Relaxed structures from a DFT study of Cu on Hf's site in HfO2 (P21/c)

They can include metastable forms and reference structures, such as a clean host or a free molecule. Learned potentials proposed many of the starting structures, and made any amorphous part.

A periodic cell (CuHf47O96, net moment 1 μB), relaxed in HSE06:
144
Lattice="-4.2489 10.3633 -5.2169 4.2489 10.3633 5.2169 11.0918 -5.1816 -5.2374" pbc="T T T"
Cu 7.852 5.303 -8.682
O 6.222 6.493 -8.015
O 6.707 3.852 -7.739
O 6.63 9.039 -7.714
O 8.482 0.848 -7.024
O 8.502 6.044 -7.011
O 3.386 6.063 -7.043
O 8.476 11.229 -7.041
Hf 5.122 4.978 -6.791
Hf 5.071 10.163 -6.739
Hf 7.319 2.376 -6.321
Hf 2.194 7.552 -6.31
Hf 7.302 7.564 -6.347
O 9.051 -1.76 -6.039
O 9.037 3.448 -6.029
O 3.921 3.476 -6.04
O -1.196 8.639 -6.025
O 3.908 8.646 -6.03
O 9.026 8.64 -6.043
O 10.636 -3.795 -5.514
O 5.744 6.451 -5.371
O 10.861 11.652 -5.356
O 5.741 1.26 -5.344
O 10.853 1.255 -5.346
O 0.622 6.438 -5.334
O 10.856 6.438 -5.347
O 0.604 11.612 -5.328
O 5.734 11.627 -5.335
O 6.228 3.932 -5.127
O 1.112 9.105 -5.111
O 6.223 9.114 -5.119
O 8.053 6.897 -4.451
O 8.044 1.723 -4.42
O 2.939 6.894 -4.423
O -2.327 12.01 -4.413
O 2.929 12.083 -4.421
O 8.066 12.094 -4.429
Hf 4.657 2.814 -4.155
Hf 9.764 7.99 -4.153
Hf 9.814 13.226 -4.162
Hf 9.755 -2.357 -4.094
Hf 9.765 2.801 -4.143
Hf -0.47 7.998 -4.133
Hf 4.659 7.99 -4.146
Hf -0.538 13.113 -4.114
Hf 4.647 13.175 -4.137
Hf 6.86 0.224 -3.703
Hf 11.98 0.215 -3.712
Hf 1.759 5.395 -3.7
Hf 6.878 5.401 -3.718
Hf 11.979 5.397 -3.717
Hf 1.759 10.576 -3.702
Hf 6.89 10.594 -3.711
Hf 11.989 10.585 -3.707
Hf 6.875 15.763 -3.702
O 8.579 -0.853 -3.417
O 3.468 4.293 -3.405
O 8.59 4.309 -3.425
O -1.604 9.502 -3.383
O 3.482 9.496 -3.426
O 8.597 9.493 -3.426
O 3.462 14.669 -3.408
O 8.591 14.673 -3.428
O 5.297 1.34 -2.729
O 10.415 1.332 -2.731
O 0.194 6.511 -2.721
O 5.305 6.507 -2.741
O 10.417 6.517 -2.738
O 0.187 11.685 -2.719
O 5.312 11.702 -2.732
O 10.429 11.716 -2.74
O 5.305 16.877 -2.727
O 5.785 -1.336 -2.506
O 0.674 3.836 -2.494
O 10.897 3.844 -2.51
O 5.786 3.85 -2.503
O 0.688 9.02 -2.499
O 5.791 9.025 -2.513
O 10.907 9.029 -2.508
O 0.652 14.195 -2.496
O 5.779 14.218 -2.504
O 2.513 0.871 -1.838
O 7.6 0.878 -1.807
O 2.501 6.034 -1.807
O 12.721 6.036 -1.831
O 7.622 6.059 -1.833
O 2.5 11.232 -1.811
O 7.62 11.235 -1.819
O 2.487 16.422 -1.807
Hf 4.222 -0.221 -1.531
Hf -0.88 4.957 -1.517
Hf 4.218 4.951 -1.526
Hf 9.331 4.961 -1.537
Hf -0.867 10.125 -1.517
Hf 4.226 10.148 -1.539
Hf 9.34 10.152 -1.539
Hf -0.892 15.337 -1.521
Hf 4.211 15.334 -1.527
Hf 1.352 2.349 -1.089
Hf 6.422 2.38 -1.082
Hf 11.553 2.368 -1.091
Hf 1.332 7.545 -1.089
Hf 11.551 7.549 -1.098
Hf 6.447 7.554 -1.103
Hf 1.327 12.739 -1.088
Hf 6.452 12.748 -1.101
Hf 1.332 17.943 -1.084
O 3.023 3.435 -0.785
O 13.269 3.443 -0.836
O 8.141 3.473 -0.803
O 3.053 8.631 -0.822
O 8.162 8.643 -0.816
O 3.04 13.827 -0.802
O 4.878 6.428 -0.13
O 9.985 6.434 -0.128
O 4.879 11.621 -0.125
O 0.231 3.927 0.131
O 5.309 3.903 0.122
O 10.463 3.925 0.102
O 0.252 9.099 0.115
O 5.358 9.105 0.091
O 10.47 9.109 0.098
O 0.236 14.303 0.117
O 5.354 14.289 0.107
O 0.213 19.611 0.089
O 2.079 6.881 0.791
O 7.18 6.889 0.789
O 12.274 6.924 0.805
O 2.071 12.08 0.804
O 7.193 12.083 0.779
O 2.058 17.286 0.812
Hf 3.797 7.969 1.059
Hf 8.899 7.982 1.071
Hf 3.789 13.168 1.083
Hf 5.992 5.382 1.518
Hf 6.017 10.578 1.498
O 2.589 4.286 1.817
O 2.6 9.463 1.783
O 7.727 9.485 1.792
O 2.617 14.678 1.805
O 4.432 6.503 2.484
O 4.445 11.682 2.484
O 4.927 9.007 2.686
Hf 3.341 10.087 3.645

A periodic cell (CuHf47O96, charge -1, net moment 2 μB), relaxed in HSE06:
144
Lattice="-4.2489 10.3633 -5.2169 4.2489 10.3633 5.2169 11.0918 -5.1816 -5.2374" pbc="T T T"
Hf 7.734 5.39 -8.908
O 6.176 6.495 -7.952
O 6.648 3.83 -7.717
O 6.649 9.005 -7.724
O 8.501 11.256 -7.057
O 8.453 0.821 -7.025
O 3.368 6.046 -7.037
O 8.5 6.058 -7.023
Hf 5.103 10.146 -6.754
Hf 5.085 4.96 -6.75
O 9.078 3.415 -6.356
Hf 7.278 2.329 -6.305
Hf 2.2 7.56 -6.322
Hf 7.318 7.555 -6.316
O 9.032 -1.741 -6.036
O 3.904 3.46 -6.026
O 3.913 8.633 -6.04
O -1.216 8.669 -6.003
O 9.02 8.664 -6.034
O 10.853 -3.947 -5.34
O 5.722 1.247 -5.343
O 0.626 6.446 -5.345
O 5.738 6.439 -5.35
O 10.836 6.503 -5.35
O 0.633 11.62 -5.344
O 5.733 11.625 -5.33
O 10.851 11.626 -5.349
O 6.215 3.923 -5.126
O 1.114 9.11 -5.14
O 6.216 9.116 -5.115
O 8.03 1.782 -4.44
O 2.934 6.904 -4.431
O 8.027 6.947 -4.413
O -2.155 12.042 -4.418
O 2.94 12.097 -4.434
O 8.047 12.08 -4.429
Hf 9.769 -2.387 -4.141
Hf 4.65 2.813 -4.137
Hf -0.448 7.982 -4.138
Hf 4.657 7.983 -4.147
Hf 9.767 7.998 -4.149
Hf -0.466 13.185 -4.142
Hf 4.659 13.176 -4.146
Hf 9.765 13.164 -4.149
Hf 6.906 0.241 -3.718
Hf 11.961 0.243 -3.745
Hf 11.938 5.34 -3.745
Hf 1.756 5.409 -3.688
Hf 6.887 5.395 -3.709
Hf 1.779 10.576 -3.722
Hf 6.866 10.585 -3.701
Hf 11.995 10.574 -3.712
Hf 6.874 15.756 -3.712
Cu 9.479 2.72 -3.566
O 8.592 4.387 -3.47
O 8.597 -0.871 -3.432
O 3.471 4.311 -3.419
O 3.496 9.507 -3.437
O 8.588 9.507 -3.423
O 3.48 14.678 -3.418
O 8.592 14.67 -3.423
O -1.664 9.447 -3.348
O 5.313 1.339 -2.736
O 10.433 1.268 -2.696
O 0.179 6.519 -2.744
O 5.295 6.524 -2.727
O 10.416 6.517 -2.747
O 0.206 11.701 -2.733
O 5.305 11.709 -2.726
O 10.413 11.69 -2.73
O 5.31 16.879 -2.738
O 0.7 9.034 -2.571
O 5.792 -1.334 -2.52
O 0.675 3.842 -2.491
O 10.89 3.839 -2.491
O 5.779 3.854 -2.508
O 5.787 9.033 -2.503
O 10.896 9.02 -2.52
O 0.677 14.213 -2.503
O 5.788 14.214 -2.499
O 2.512 0.875 -1.818
O 7.624 0.876 -1.823
O 12.718 6.036 -1.825
O 2.503 6.068 -1.822
O 7.603 6.059 -1.811
O 2.502 11.238 -1.824
O 7.611 11.235 -1.81
O 2.51 16.425 -1.808
Hf 9.331 4.977 -1.563
Hf 4.23 -0.214 -1.542
Hf -0.882 4.959 -1.507
Hf 4.203 4.984 -1.535
Hf 4.211 10.14 -1.527
Hf 9.328 10.137 -1.54
Hf -0.784 10.211 -1.528
Hf -0.9 15.338 -1.536
Hf 4.227 15.334 -1.529
Hf 1.32 2.365 -1.078
Hf 6.44 2.384 -1.102
Hf 11.551 2.369 -1.112
Hf 11.563 7.546 -1.112
Hf 1.266 7.576 -1.052
Hf 6.433 7.559 -1.094
Hf 6.433 12.739 -1.087
Hf 1.343 12.754 -1.078
Hf 1.324 17.926 -1.081
O 3.04 3.462 -0.804
O 8.162 3.462 -0.831
O 13.272 3.459 -0.815
O 3.064 8.632 -0.817
O 8.157 8.641 -0.815
O 3.053 13.826 -0.808
O -0.128 6.318 -0.172
O 4.88 6.438 -0.115
O 9.988 6.443 -0.135
O 4.87 11.617 -0.115
O 0.327 9.212 -0.029
O 0.248 3.858 0.136
O 5.354 3.929 0.104
O 10.464 3.928 0.108
O 5.365 9.111 0.11
O 10.476 9.114 0.092
O 0.248 14.305 0.108
O 5.35 14.29 0.113
O 0.243 19.463 0.126
O 2.088 6.912 0.806
O 7.189 6.905 0.796
O 12.295 6.893 0.787
O 2.064 12.066 0.798
O 7.182 12.084 0.798
O 2.073 17.262 0.803
Hf 3.782 7.993 1.076
Hf 8.914 7.992 1.067
Hf 3.778 13.161 1.089
Hf 6.012 5.404 1.517
Hf 6.008 10.578 1.523
O 2.608 4.309 1.798
O 2.606 9.492 1.802
O 7.725 9.487 1.798
O 2.614 14.671 1.79
O 4.453 6.521 2.493
O 4.44 11.697 2.501
O 4.92 9.034 2.724
Hf 3.338 10.146 3.691

A periodic cell (CuHf47O96, charge -2, net moment 1 μB), relaxed in HSE06:
144
Lattice="-4.2489 10.3633 -5.2169 4.2489 10.3633 5.2169 11.0918 -5.1816 -5.2374" pbc="T T T"
Cu 7.861 5.346 -8.733
O 6.204 6.479 -7.964
O 6.588 3.751 -7.695
O 6.666 9.019 -7.736
O 8.482 0.867 -7.051
O 3.37 6.054 -7.041
O 8.479 11.242 -7.043
O 8.523 6.059 -6.882
Hf 5.132 4.968 -6.795
Hf 5.09 10.132 -6.767
Hf 7.299 2.361 -6.33
Hf 2.191 7.544 -6.308
Hf 7.314 7.531 -6.343
O 8.986 -1.684 -6.026
O 9.029 3.429 -6.036
O 3.914 3.472 -6.029
O -1.194 8.63 -6.036
O 3.905 8.638 -6.028
O 9.023 8.656 -6.031
O 10.723 -3.806 -5.503
O 10.85 1.263 -5.352
O 10.848 11.606 -5.351
O 5.739 1.254 -5.348
O 0.629 6.428 -5.337
O 5.738 6.44 -5.347
O 10.869 6.444 -5.335
O 0.623 11.613 -5.338
O 5.734 11.624 -5.35
O 6.227 3.93 -5.107
O 1.106 9.106 -5.111
O 6.213 9.118 -5.124
O 8.047 1.712 -4.414
O 2.936 6.899 -4.419
O 8.016 6.945 -4.381
O -2.212 12.129 -4.418
O 2.932 12.082 -4.424
O 8.055 12.085 -4.434
Hf 9.823 -2.446 -4.157
Hf 4.658 2.815 -4.15
Hf 9.762 2.802 -4.152
Hf 4.66 7.989 -4.15
Hf 9.804 13.21 -4.155
Hf -0.488 8.016 -4.126
Hf 9.76 7.983 -4.149
Hf -0.528 13.139 -4.145
Hf 4.647 13.169 -4.147
Hf 6.892 0.197 -3.7
Hf 11.983 0.217 -3.717
Hf 1.75 5.396 -3.693
Hf 6.872 5.404 -3.711
Hf 11.989 5.398 -3.71
Hf 1.75 10.576 -3.697
Hf 6.883 10.588 -3.722
Hf 11.986 10.576 -3.72
Hf 6.875 15.763 -3.703
O 8.598 -0.896 -3.42
O 3.476 4.312 -3.418
O 8.59 4.32 -3.435
O -1.607 9.508 -3.399
O 3.481 9.496 -3.426
O 8.592 9.499 -3.427
O 3.469 14.675 -3.426
O 8.567 14.667 -3.429
O 10.416 11.652 -2.753
O 5.313 1.332 -2.734
O 10.416 1.326 -2.743
O 0.188 6.521 -2.725
O 5.304 6.518 -2.732
O 10.4 6.507 -2.739
O 0.203 11.7 -2.717
O 5.313 11.699 -2.745
O 5.297 16.878 -2.731
O 5.787 -1.344 -2.504
O 0.666 3.84 -2.495
O 5.784 3.846 -2.505
O 10.888 3.841 -2.515
O 0.703 9.026 -2.501
O 5.789 9.026 -2.513
O 10.896 9.012 -2.515
O 0.669 14.217 -2.486
O 5.775 14.212 -2.506
O 2.514 0.863 -1.83
O 7.614 0.858 -1.808
O 7.603 6.034 -1.803
O 2.501 6.056 -1.81
O 12.705 6.05 -1.835
O 2.514 11.24 -1.817
O 7.615 11.231 -1.82
O 2.488 16.411 -1.808
Hf 4.218 -0.221 -1.532
Hf -0.895 4.951 -1.517
Hf 4.217 4.956 -1.524
Hf 9.333 4.966 -1.54
Hf -0.915 10.146 -1.526
Hf 4.226 10.149 -1.542
Hf 9.338 10.148 -1.545
Hf -0.893 15.33 -1.52
Hf 4.203 15.336 -1.53
Hf 6.43 2.373 -1.092
Hf 11.56 2.378 -1.095
Hf 1.321 7.561 -1.092
Hf 6.436 7.551 -1.097
Hf 11.564 7.556 -1.096
Hf 1.323 12.738 -1.088
Hf 6.455 12.75 -1.102
Hf 1.299 17.96 -1.075
Hf 1.318 2.328 -1.047
O 3.044 3.468 -0.817
O 8.156 3.452 -0.824
O 13.227 3.498 -0.814
O 3.047 8.649 -0.812
O 8.155 8.634 -0.823
O 3.048 13.822 -0.808
O 4.867 6.437 -0.119
O 9.979 6.438 -0.127
O 4.888 11.621 -0.144
O 0.201 19.444 0.048
O 0.238 3.95 0.113
O 5.354 3.922 0.104
O 10.452 3.93 0.1
O 0.24 9.105 0.115
O 5.357 9.106 0.09
O 10.455 9.107 0.101
O 0.247 14.282 0.117
O 5.358 14.285 0.109
O 2.067 6.909 0.798
O 7.174 6.901 0.796
O 12.289 6.902 0.79
O 2.085 12.074 0.796
O 7.194 12.085 0.783
O 2.063 17.267 0.802
Hf 3.783 7.999 1.082
Hf 8.898 7.982 1.071
Hf 3.799 13.165 1.085
Hf 5.989 5.391 1.525
Hf 6.014 10.58 1.501
O 2.621 4.34 1.803
O 2.608 9.487 1.807
O 7.736 9.491 1.788
O 2.612 14.662 1.804
O 4.462 11.677 2.444
O 4.432 6.532 2.495
O 4.936 9.037 2.687
Hf 3.374 10.163 3.719

A periodic cell (CuHf47O96, charge -2, net moment 1 μB), relaxed in HSE06:
144
Lattice="-4.2489 10.3633 -5.2169 4.2489 10.3633 5.2169 11.0918 -5.1816 -5.2374" pbc="T T T"
Hf 7.739 5.4 -8.931
O 6.183 6.524 -7.956
O 6.653 3.855 -7.727
O 6.657 9.033 -7.728
O 8.481 0.863 -7.045
O 8.476 6.038 -7.029
O 3.387 6.075 -7.046
O 8.478 11.222 -7.033
Hf 5.078 4.972 -6.763
Hf 5.07 10.144 -6.759
Hf 7.29 2.362 -6.313
Hf 2.189 7.553 -6.321
Hf 7.302 7.559 -6.318
O 9.07 -1.754 -6.06
O 9.037 8.621 -6.068
O 9.022 3.445 -6.05
O 3.903 3.482 -6.027
O -1.205 8.636 -6.031
O 3.912 8.64 -6.026
O 10.856 6.436 -5.361
O 10.849 11.617 -5.351
O 10.867 -3.929 -5.347
O 5.695 1.292 -5.339
O 10.849 1.251 -5.348
O 0.619 6.445 -5.322
O 5.738 6.438 -5.345
O 0.624 11.627 -5.339
O 5.741 11.594 -5.34
O 6.222 3.933 -5.118
O 1.098 9.108 -5.1
O 6.226 9.093 -5.117
O 8.031 1.701 -4.433
O 2.936 6.901 -4.421
O 8.039 6.917 -4.418
O -2.178 12.098 -4.401
O 2.931 12.073 -4.424
O 8.047 12.094 -4.43
Hf 9.766 -2.371 -4.158
Hf 9.744 2.795 -4.151
Hf 9.772 7.995 -4.158
Hf 4.654 2.81 -4.14
Hf -0.46 7.986 -4.137
Hf 4.663 7.982 -4.131
Hf -0.449 13.177 -4.144
Hf 4.655 13.159 -4.135
Hf 9.76 13.178 -4.145
Hf 6.822 0.15 -3.745
Hf 11.987 0.219 -3.709
Hf 1.764 5.402 -3.693
Hf 6.875 5.399 -3.698
Hf 11.984 5.406 -3.703
Hf 1.757 10.574 -3.703
Hf 6.888 10.571 -3.701
Hf 11.978 10.576 -3.717
Hf 6.849 15.79 -3.737
O 8.632 9.544 -3.496
O 8.599 -0.867 -3.432
O 3.483 4.329 -3.415
O 8.593 4.31 -3.447
O -1.631 9.501 -3.418
O 3.468 9.48 -3.418
O 3.48 14.671 -3.423
O 8.591 14.682 -3.433
O 10.407 6.515 -2.763
O 5.299 1.338 -2.731
O 10.417 1.336 -2.736
O 0.195 6.523 -2.719
O 5.315 6.513 -2.732
O 0.191 11.693 -2.73
O 5.297 11.688 -2.734
O 10.439 11.715 -2.742
O 5.32 16.816 -2.688
O 10.912 9.015 -2.578
O 5.78 -1.34 -2.485
O 5.791 3.843 -2.509
O 10.904 3.842 -2.51
O 0.678 3.853 -2.499
O 0.669 9.027 -2.492
O 5.781 9.033 -2.512
O 0.672 14.201 -2.51
O 5.788 14.194 -2.503
O 2.487 0.884 -1.788
O 7.607 0.853 -1.815
O 7.61 6.007 -1.795
O 2.503 6.057 -1.8
O 12.733 6.059 -1.838
O 2.501 11.225 -1.815
O 7.621 11.254 -1.825
O 2.494 16.4 -1.79
Hf 4.212 -0.209 -1.549
Hf -0.902 4.956 -1.525
Hf 4.243 4.987 -1.525
Hf 9.353 4.961 -1.524
Hf -0.896 10.142 -1.519
Hf 4.231 10.14 -1.534
Hf 9.353 10.111 -1.516
Hf -0.887 15.326 -1.531
Hf 4.234 15.33 -1.532
Hf 1.326 2.388 -1.083
Hf 6.45 2.362 -1.107
Hf 11.549 2.372 -1.094
Hf 1.323 7.558 -1.079
Hf 11.498 7.578 -1.064
Hf 1.332 12.735 -1.098
Hf 6.447 12.735 -1.101
Hf 1.322 17.921 -1.087
Hf 6.553 7.591 -1.043
O 8.171 8.662 -0.978
O 8.171 3.437 -0.819
O 3.053 3.471 -0.809
O 13.275 3.457 -0.829
O 3.038 8.645 -0.805
O 3.05 13.807 -0.819
O 10.109 6.317 -0.183
O 4.861 6.437 -0.104
O 4.869 11.628 -0.131
O 10.647 9.212 -0.038
O 0.26 3.934 0.118
O 5.368 3.931 0.098
O 10.473 3.862 0.119
O 0.229 9.104 0.117
O 5.347 9.124 0.102
O 0.252 14.291 0.084
O 5.349 14.303 0.108
O 0.241 19.47 0.116
O 2.065 6.911 0.811
O 12.326 6.908 0.797
O 2.069 12.087 0.794
O 7.158 12.129 0.808
O 2.064 17.276 0.805
O 7.142 6.952 0.854
Hf 3.803 7.986 1.075
Hf 3.79 13.169 1.075
Hf 6.024 5.42 1.51
Hf 6.022 10.581 1.52
Cu 8.619 7.91 1.636
O 2.621 4.325 1.793
O 2.614 9.495 1.796
O 7.714 9.576 1.797
O 2.624 14.688 1.786
O 4.438 6.517 2.503
O 4.433 11.709 2.495
O 4.917 9.03 2.718
Hf 3.341 10.161 3.683
